Relaxed crystal structures

ScMgGe (Pnma), relaxed in PBE:
{"group": "Pnma", "cell": {"a": 6.861, "b": 4.107, "c": 8.427}, "sites": [["Sc", "4c", -0.0364, 0.25, 0.1702], ["Mg", "4c", 0.3563, 0.25, 0.9409], ["Ge", "4c", 0.2518, 0.25, 0.631]]}

ScPtAl (Pnma), relaxed in PBE:
{"group": "Pnma", "cell": {"a": 6.485, "b": 4.331, "c": 7.578}, "sites": [["Sc", "4c", -0.0247, 0.25, 0.1845], ["Al", "4c", 0.3471, 0.25, 0.9366], ["Pt", "4c", 0.2378, 0.25, 0.6129]]}

ScCuSi (Pnma), relaxed in PBE:
{"group": "Pnma", "cell": {"a": 6.567, "b": 3.973, "c": 7.248}, "sites": [["Sc", "4c", -0.0092, 0.25, 0.1939], ["Cu", "4c", 0.3426, 0.25, 0.9334], ["Si", "4c", 0.2277, 0.25, 0.6094]]}

ScZnGe (Pnma), relaxed in PBE:
{"group": "Pnma", "cell": {"a": 6.624, "b": 4.022, "c": 7.966}, "sites": [["Sc", "4c", -0.0174, 0.25, 0.1836], ["Zn", "4c", 0.3359, 0.25, 0.9229], ["Ge", "4c", 0.2311, 0.25, 0.608]]}

ScPdGe (Pnma), relaxed in r2SCAN:
{"group": "Pnma", "cell": {"a": 6.61, "b": 4.106, "c": 7.619}, "sites": [["Sc", "4c", 0.0145, 0.25, 0.1951], ["Ge", "4c", 0.2736, 0.25, 0.8909], ["Pd", "4c", 0.1686, 0.25, 0.5723]]}
